Relaxed crystal structures

LaZnPb (P63/mmc), relaxed in r2SCAN:
{"group": "P6_3/mmc", "cell": {"a": 4.676, "c": 17.296}, "sites": [["La", "2a", 0, 0, 0], ["La", "2b", 0, 0, 0.25], ["Zn", "4f", "1/3", "2/3", 0.1627], ["Pb", "4f", "1/3", "2/3", 0.6142]]}

NdZnGa (P63mc), relaxed in r2SCAN:
{"group": "P6_3mc", "cell": {"a": 4.474, "c": 7.525}, "sites": [["Nd", "2a", 0, 0, 0], ["Zn", "2b", "1/3", "2/3", 0.2185], ["Ga", "2b", "1/3", "2/3", 0.7811]]}

MgZnSn (P63mc), relaxed in r2SCAN:
{"group": "P6_3mc", "cell": {"a": 4.471, "c": 7.313}, "sites": [["Mg", "2a", 0, 0, 0], ["Sn", "2b", "1/3", "2/3", 0.2711], ["Zn", "2b", "1/3", "2/3", 0.6546]]}

BaAgZn (P-6m2), relaxed in r2SCAN:
{"group": "P-6m2", "cell": {"a": 4.698, "c": 4.55}, "sites": [["Ba", "1a", 0, 0, 0], ["Ag", "1d", "1/3", "2/3", 0.5], ["Zn", "1f", "2/3", "1/3", 0.5]]}

BaAgZn (P63/mmc), relaxed in r2SCAN:
{"group": "P6_3/mmc", "cell": {"a": 4.709, "c": 9.037}, "sites": [["Ba", "2a", 0, 0, 0], ["Ag", "2c", "1/3", "2/3", 0.25], ["Zn", "2d", "1/3", "2/3", 0.75]]}

NaZnGe (P-6m2), relaxed in r2SCAN:
{"group": "P-6m2", "cell": {"a": 4.374, "c": 10.498}, "sites": [["Na", "1a", 0, 0, 0], ["Na", "2g", 0, 0, 0.3288], ["Ge", "2h", "1/3", "2/3", 0.1296], ["Zn", "2i", "2/3", "1/3", 0.1754], ["Zn", "1d", "1/3", "2/3", 0.5], ["Ge", "1f", "2/3", "1/3", 0.5]]}
